Relaxed structures: I41/amd Sn(100) on Pnma LaScO3(100)

5 cells of Sn(100) on 2 of LaScO3(100), with [010] along [001]; the film is strained by +1.5% and −2.8% in the plane and +1.1% along its normal. The learned potential PET-MAD placed the film on the substrate, for up to three pairs of terminations. DFT then relaxed up to 6 Å on each side of the interface, with the rest of the substrate held and the rest of the film rigid, and the same atoms of each slab alone.

The interface (La28O84Sc28Sn40), relaxed in r2SCAN+rVV10:
180
Lattice="5.6724 0 0 0 16.1657 0 0 0 44.8" pbc="T T F"
O 3.719 0.116 7.278
O 3.719 3.926 7.275
O 3.719 8.199 7.278
O 3.719 12.009 7.275
O 0.506 2.023 7.909
O 0.506 10.106 7.909
La 2.951 6.065 7.994
La 2.951 14.148 7.994
Sc 5.505 0.099 8.216
Sc 5.503 3.946 8.214
Sc 5.505 8.182 8.216
Sc 5.503 12.029 8.214
La 2.805 2.026 8.306
O 5.271 6.064 8.294
La 2.805 10.109 8.306
O 5.271 14.147 8.294
O 1.635 4.442 9.311
O 1.635 7.681 9.312
O 1.635 12.525 9.311
O 1.635 15.763 9.312
O 4.559 0.4 9.93
O 4.556 3.637 9.928
O 4.559 8.483 9.93
O 4.556 11.72 9.928
O 2.276 2.022 10.828
La 0.1 6.063 10.756
O 2.276 10.105 10.828
La 0.1 14.146 10.756
Sc 2.808 0.011 11.018
Sc 2.808 4.032 11.019
Sc 2.808 8.094 11.018
Sc 2.808 12.115 11.019
O 3.377 6.063 11.15
O 3.377 14.146 11.15
La 5.62 2.022 11.33
La 5.62 10.105 11.33
O 1.157 4.469 12.216
O 1.157 7.655 12.216
O 1.157 12.552 12.216
O 1.157 15.738 12.216
O 3.993 0.427 12.748
O 3.993 3.614 12.748
O 3.993 8.51 12.748
O 3.993 11.697 12.748
O 0.564 2.021 13.74
La 2.774 6.062 13.675
O 0.564 10.104 13.74
La 2.774 14.145 13.675
Sc 0 0 13.928
Sc 0 4.041 13.928
Sc 0 8.083 13.928
Sc 0 12.124 13.928
O 5.108 6.062 14.116
O 5.108 14.145 14.116
La 2.898 2.021 14.182
La 2.898 10.104 14.182
O 1.679 4.469 15.109
O 1.679 7.655 15.109
O 1.679 12.552 15.109
O 1.679 15.738 15.109
O 4.516 0.427 15.641
O 4.516 3.614 15.641
O 4.516 8.51 15.641
O 4.516 11.697 15.641
O 2.272 2.021 16.634
La 0.062 6.062 16.567
O 2.272 10.104 16.634
La 0.062 14.145 16.567
Sc 2.836 0 16.821
Sc 2.836 4.041 16.821
Sc 2.836 8.083 16.821
Sc 2.836 12.124 16.821
O 3.4 6.062 17.009
O 3.4 14.145 17.009
La 5.61 2.021 17.075
La 5.61 10.104 17.075
O 1.157 4.469 18.002
O 1.157 7.655 18.002
O 1.157 12.552 18.002
O 1.157 15.738 18.002
O 3.993 0.427 18.534
O 3.993 3.614 18.534
O 3.993 8.51 18.534
O 3.993 11.697 18.534
O 0.564 2.021 19.527
La 2.774 6.062 19.461
O 0.564 10.104 19.527
La 2.774 14.145 19.461
Sc 0 0 19.714
Sc 0 4.041 19.714
Sc 0 8.083 19.714
Sc 0 12.124 19.714
O 5.108 6.062 19.902
O 5.108 14.145 19.902
La 2.898 2.021 19.968
La 2.898 10.104 19.968
O 1.679 4.469 20.895
O 1.679 7.655 20.895
O 1.679 12.552 20.895
O 1.679 15.738 20.895
O 4.521 0.405 21.441
O 4.518 3.625 21.433
O 4.503 8.5 21.404
O 4.505 11.711 21.406
O 2.295 2.015 22.411
La 0.047 6.039 22.365
La 0.045 14.165 22.361
O 2.323 10.104 22.475
Sc 2.841 0.017 22.618
Sc 2.842 4.018 22.611
Sc 2.848 8.065 22.579
Sc 2.848 12.14 22.581
O 3.354 6.046 22.774
La 5.615 10.102 22.814
O 3.358 14.156 22.77
La 5.613 2.018 22.885
O 1.107 4.366 23.705
O 1.14 7.723 23.72
O 1.142 12.491 23.733
O 1.115 15.816 23.736
O 3.992 8.447 24.322
O 3.989 11.759 24.326
O 3.956 0.41 24.401
O 3.967 3.614 24.383
La 2.867 6.082 25.224
O 0.41 10.101 25.185
La 2.85 14.117 25.223
O 0.499 2.012 25.308
Sc 0.084 4.1 25.437
O 5.194 6.06 25.367
Sc 0.07 8.02 25.403
Sc 0.068 12.181 25.414
O 5.17 14.136 25.414
La 2.733 10.101 25.54
Sc 0.075 16.098 25.461
La 2.8 2.031 25.813
O 1.843 4.352 26.432
O 1.857 7.965 26.408
O 1.845 12.245 26.438
O 1.803 15.793 26.515
Sn 4.661 10.37 28.471
Sn 4.566 0.674 28.56
Sn 4.585 3.879 28.556
Sn 1.746 4.909 28.619
Sn 4.611 7.06 28.636
Sn 1.779 8.118 28.592
Sn 1.786 11.725 28.59
Sn 1.717 14.992 28.602
Sn 4.583 13.625 28.676
Sn 1.663 1.872 29.037
Sn 4.588 10.2 31.395
Sn 4.569 0.479 31.484
Sn 4.611 3.747 31.477
Sn 4.602 6.953 31.534
Sn 1.751 8.989 31.638
Sn 4.576 13.445 31.558
Sn 1.78 2.625 31.734
Sn 1.764 5.764 31.653
Sn 1.743 12.231 31.657
Sn 1.739 15.406 31.675
Sn 4.591 0.899 34.567
Sn 1.76 2.126 34.565
Sn 4.591 4.132 34.567
Sn 1.76 5.359 34.565
Sn 4.591 7.365 34.567
Sn 1.76 8.592 34.565
Sn 4.591 10.598 34.567
Sn 1.76 11.825 34.565
Sn 4.591 13.832 34.567
Sn 1.76 15.058 34.565
Sn 4.595 0.579 37.527
Sn 1.757 2.454 37.527
Sn 4.595 3.812 37.527
Sn 1.757 5.687 37.527
Sn 4.595 7.045 37.527
Sn 1.757 8.92 37.527
Sn 4.595 10.278 37.527
Sn 1.757 12.153 37.527
Sn 4.595 13.511 37.527
Sn 1.757 15.387 37.527

The strained slab of I41/amd Sn(100) alone (Sn40), relaxed in r2SCAN+rVV10:
40
Lattice="5.6724 0 0 0 16.1657 0 0 0 22.4" pbc="T T F"
Sn 4.581 0.627 6.801
Sn 1.745 2.139 6.799
Sn 4.581 3.86 6.801
Sn 1.745 5.372 6.798
Sn 4.581 7.093 6.801
Sn 1.745 8.605 6.798
Sn 4.581 10.326 6.801
Sn 1.745 11.839 6.799
Sn 4.581 13.559 6.801
Sn 1.745 15.072 6.798
Sn 4.584 0.473 9.721
Sn 1.747 2.295 9.72
Sn 4.584 3.706 9.721
Sn 1.747 5.528 9.719
Sn 4.584 6.939 9.721
Sn 1.747 8.761 9.719
Sn 4.584 10.172 9.721
Sn 1.747 11.994 9.719
Sn 4.584 13.405 9.722
Sn 1.747 15.227 9.719
Sn 4.586 0.77 12.684
Sn 1.754 1.997 12.682
Sn 4.586 4.003 12.684
Sn 1.754 5.23 12.682
Sn 4.586 7.236 12.684
Sn 1.754 8.463 12.682
Sn 4.586 10.47 12.684
Sn 1.754 11.696 12.682
Sn 4.586 13.703 12.684
Sn 1.754 14.929 12.682
Sn 4.59 0.45 15.643
Sn 1.752 2.325 15.644
Sn 4.59 3.683 15.643
Sn 1.752 5.558 15.644
Sn 4.59 6.916 15.643
Sn 1.752 8.791 15.644
Sn 4.59 10.149 15.643
Sn 1.752 12.024 15.644
Sn 4.59 13.382 15.643
Sn 1.752 15.258 15.644
